Relaxed structures: Fm-3m Au(100) on Pnma CsPbBr3(010)

8 cells of Au(100) on 1 of CsPbBr3(010), with [010] along [001]; the film is strained by +2.5% and −3.5% in the plane and +1.0% along its normal. The learned potential PET-MAD placed the film on the substrate, for up to three pairs of terminations. DFT then relaxed up to 6 Å on each side of the interface, with the rest of the substrate held and the rest of the film rigid, and the same atoms of each slab alone.

The interface (48 Au, 24 Br, 8 Cs and 8 Pb atoms), relaxed in r2SCAN+rVV10:
88
Lattice="7.9385 0 0 0 8.429 0 0 0 48" pbc="T T F"
Br 0.334 0.029 7.082
Br 3.622 4.257 7.086
Cs 7.91 3.66 7.369
Cs 4.011 7.874 7.369
Br 5.485 1.664 9.688
Br 6.424 5.88 9.691
Pb 3.96 4.213 10.009
Pb 0.011 8.424 10.005
Br 1.503 2.573 10.478
Br 2.468 6.785 10.478
Cs 3.791 0.582 13.04
Br 4.482 4.184 13.04
Cs 0.179 4.796 13.04
Br 7.426 8.398 13.04
Br 1.507 2.561 15.571
Br 2.463 6.776 15.571
Pb 0 0 15.98
Pb 3.969 4.215 15.98
Br 5.476 1.653 16.388
Br 6.432 5.868 16.388
Br 0.513 0.031 18.919
Cs 7.76 3.633 18.919
Br 3.457 4.245 18.919
Cs 4.148 7.847 18.919
Br 5.476 1.653 21.45
Br 6.432 5.868 21.45
Pb 0 0 21.858
Pb 3.969 4.215 21.858
Br 1.507 2.561 22.266
Br 2.463 6.776 22.266
Cs 3.751 0.632 24.7
Cs 0.156 4.779 24.718
Br 4.371 4.244 24.812
Br 7.418 8.41 24.818
Br 2.37 6.829 27.146
Br 1.437 2.562 27.372
Pb 7.909 0 27.81
Br 5.309 1.674 27.785
Pb 3.85 4.308 27.799
Br 6.545 5.677 27.87
Au 3.216 0.528 30.546
Au 1.283 2.632 30.477
Au 5.226 2.635 30.516
Au 7.27 4.748 30.486
Au 1.284 6.877 30.538
Au 7.246 0.513 30.603
Au 3.226 4.773 30.574
Au 5.185 6.904 30.566
Au 5.221 0.549 32.606
Au 1.278 0.56 32.632
Au 3.244 2.65 32.583
Au 7.219 2.667 32.55
Au 5.258 4.742 32.566
Au 1.227 4.755 32.583
Au 7.207 6.846 32.607
Au 3.247 6.859 32.629
Au 7.209 0.555 34.643
Au 1.252 2.661 34.643
Au 5.232 2.655 34.637
Au 3.241 4.752 34.63
Au 3.25 0.553 34.671
Au 7.205 4.752 34.664
Au 1.254 6.861 34.651
Au 5.23 6.856 34.654
Au 1.257 0.544 36.704
Au 5.226 0.544 36.704
Au 3.242 2.651 36.704
Au 7.211 2.651 36.704
Au 1.257 4.758 36.704
Au 5.226 4.758 36.704
Au 3.242 6.865 36.704
Au 7.211 6.865 36.704
Au 3.239 0.535 38.794
Au 7.208 0.535 38.794
Au 1.254 2.642 38.794
Au 5.223 2.642 38.794
Au 3.239 4.75 38.794
Au 7.208 4.75 38.794
Au 1.254 6.857 38.794
Au 5.223 6.857 38.794
Au 1.255 0.536 40.858
Au 5.224 0.536 40.858
Au 3.239 2.644 40.858
Au 7.208 2.644 40.858
Au 1.255 4.751 40.858
Au 5.224 4.751 40.858
Au 3.239 6.858 40.858
Au 7.208 6.858 40.858

The strained slab of Fm-3m Au(100) alone (48 Au atoms), relaxed in r2SCAN+rVV10:
48
Lattice="7.9385 0 0 0 8.429 0 0 0 24" pbc="T T F"
Au 3.218 0.55 6.903
Au 7.187 0.55 6.903
Au 1.234 2.657 6.903
Au 5.203 2.657 6.903
Au 3.218 4.764 6.903
Au 7.187 4.764 6.903
Au 1.234 6.871 6.903
Au 5.203 6.871 6.903
Au 1.234 0.55 8.946
Au 5.203 0.55 8.946
Au 3.218 2.657 8.946
Au 7.187 2.657 8.946
Au 1.234 4.764 8.946
Au 5.203 4.764 8.946
Au 3.218 6.871 8.946
Au 7.187 6.871 8.946
Au 3.218 0.551 10.991
Au 7.188 0.551 10.991
Au 1.234 2.658 10.991
Au 5.203 2.658 10.991
Au 3.218 4.765 10.991
Au 7.188 4.765 10.991
Au 1.234 6.872 10.991
Au 5.203 6.872 10.991
Au 1.234 0.551 13.039
Au 5.203 0.551 13.039
Au 3.218 2.658 13.039
Au 7.188 2.658 13.039
Au 1.234 4.765 13.039
Au 5.203 4.765 13.039
Au 3.218 6.872 13.039
Au 7.188 6.872 13.039
Au 3.216 0.542 15.129
Au 7.185 0.542 15.129
Au 1.231 2.649 15.129
Au 5.2 2.649 15.129
Au 3.216 4.757 15.129
Au 7.185 4.757 15.129
Au 1.231 6.864 15.129
Au 5.2 6.864 15.129
Au 1.231 0.544 17.193
Au 5.201 0.544 17.193
Au 3.216 2.651 17.193
Au 7.185 2.651 17.193
Au 1.231 4.758 17.193
Au 5.201 4.758 17.193
Au 3.216 6.865 17.193
Au 7.185 6.865 17.193

The interface (48 Au, 24 Br, 8 Cs and 8 Pb atoms), relaxed in r2SCAN+rVV10:
88
Lattice="7.9385 0 0 0 8.429 0 0 0 48" pbc="T T F"
Br 1.505 2.503 6.973
Br 2.477 6.724 6.973
Pb 3.928 4.142 7.196
Pb 0.044 8.354 7.196
Br 5.606 1.722 7.755
Br 6.309 5.936 7.761
Br 0.515 0.004 10.022
Br 3.457 4.221 10.026
Cs 7.768 3.653 10.072
Cs 4.153 7.87 10.071
Br 5.476 1.653 12.618
Br 6.432 5.868 12.618
Pb 0 0 13.026
Pb 3.969 4.215 13.026
Br 1.507 2.561 13.435
Br 2.463 6.776 13.435
Cs 3.791 0.582 15.966
Br 4.482 4.184 15.966
Cs 0.179 4.796 15.966
Br 7.426 8.398 15.966
Br 1.507 2.561 18.497
Br 2.463 6.776 18.497
Pb 0 0 18.905
Pb 3.969 4.215 18.905
Br 5.476 1.653 19.313
Br 6.432 5.868 19.313
Br 0.513 0.031 21.844
Cs 7.76 3.633 21.844
Br 3.457 4.245 21.844
Cs 4.148 7.847 21.844
Br 5.547 1.685 24.324
Br 6.397 5.905 24.352
Pb 0.005 0.004 24.827
Pb 4.005 4.208 24.829
Br 1.585 2.489 25.067
Br 2.418 6.699 25.095
Cs 3.946 0.489 27.378
Cs 0.134 4.72 27.395
Br 7.642 0.024 27.787
Br 4.321 4.161 27.787
Au 6.98 0.928 30.596
Au 5.006 3.027 30.612
Au 2.998 5.147 30.625
Au 1.052 7.233 30.642
Au 3.006 0.924 30.712
Au 1.039 3.027 30.675
Au 6.989 5.147 30.715
Au 4.991 7.232 30.679
Au 1.005 0.918 32.711
Au 5.033 0.927 32.69
Au 3.037 3.034 32.706
Au 6.97 3.019 32.691
Au 1.054 5.133 32.719
Au 4.984 5.129 32.713
Au 3.01 7.241 32.72
Au 6.997 7.252 32.706
Au 3.026 0.921 34.741
Au 1.032 3.024 34.747
Au 6.99 5.13 34.747
Au 6.985 0.919 34.767
Au 5.008 3.025 34.763
Au 3.021 5.13 34.769
Au 1.034 7.243 34.765
Au 5.006 7.244 34.752
Au 1.036 0.916 36.809
Au 5.005 0.916 36.809
Au 3.021 3.024 36.809
Au 6.99 3.024 36.809
Au 1.036 5.131 36.809
Au 5.005 5.131 36.809
Au 3.021 7.238 36.809
Au 6.99 7.238 36.809
Au 3.018 0.908 38.898
Au 6.987 0.908 38.898
Au 1.033 3.015 38.898
Au 5.002 3.015 38.898
Au 3.018 5.122 38.898
Au 6.987 5.122 38.898
Au 1.033 7.229 38.898
Au 5.002 7.229 38.898
Au 1.034 0.909 40.963
Au 5.003 0.909 40.963
Au 3.018 3.017 40.963
Au 6.987 3.017 40.963
Au 1.034 5.124 40.963
Au 5.003 5.124 40.963
Au 3.018 7.231 40.963
Au 6.987 7.231 40.963

The slab of Pnma CsPbBr3(010) alone (24 Br, 8 Cs and 8 Pb atoms), relaxed in r2SCAN+rVV10:
40
Lattice="7.9385 0 0 0 8.429 0 0 0 34.56" pbc="T T F"
Br 1.505 2.503 6.868
Br 2.477 6.724 6.868
Pb 3.928 4.142 7.09
Pb 0.044 8.354 7.09
Br 5.606 1.722 7.649
Br 6.309 5.936 7.656
Br 0.515 0.004 9.916
Br 3.457 4.221 9.92
Cs 7.768 3.653 9.967
Cs 4.153 7.87 9.966
Br 5.476 1.653 12.513
Br 6.432 5.868 12.513
Pb 0 0 12.921
Pb 3.969 4.215 12.921
Br 1.507 2.561 13.329
Br 2.463 6.776 13.329
Cs 3.791 0.582 15.86
Br 4.482 4.184 15.86
Cs 0.179 4.796 15.86
Br 7.426 8.398 15.86
Br 1.507 2.561 18.391
Br 2.463 6.776 18.391
Pb 0 0 18.799
Pb 3.969 4.215 18.799
Br 5.476 1.653 19.208
Br 6.432 5.868 19.208
Br 0.513 0.031 21.739
Cs 7.76 3.633 21.739
Br 3.457 4.245 21.739
Cs 4.148 7.847 21.739
Br 5.479 1.657 24.29
Br 6.409 5.872 24.285
Pb 7.92 0.003 24.751
Pb 3.969 4.218 24.752
Br 1.516 2.538 25.058
Br 2.433 6.747 25.064
Cs 3.927 0.543 27.36
Cs 0.006 4.749 27.357
Br 4.302 4.155 27.689
Br 7.58 8.373 27.686
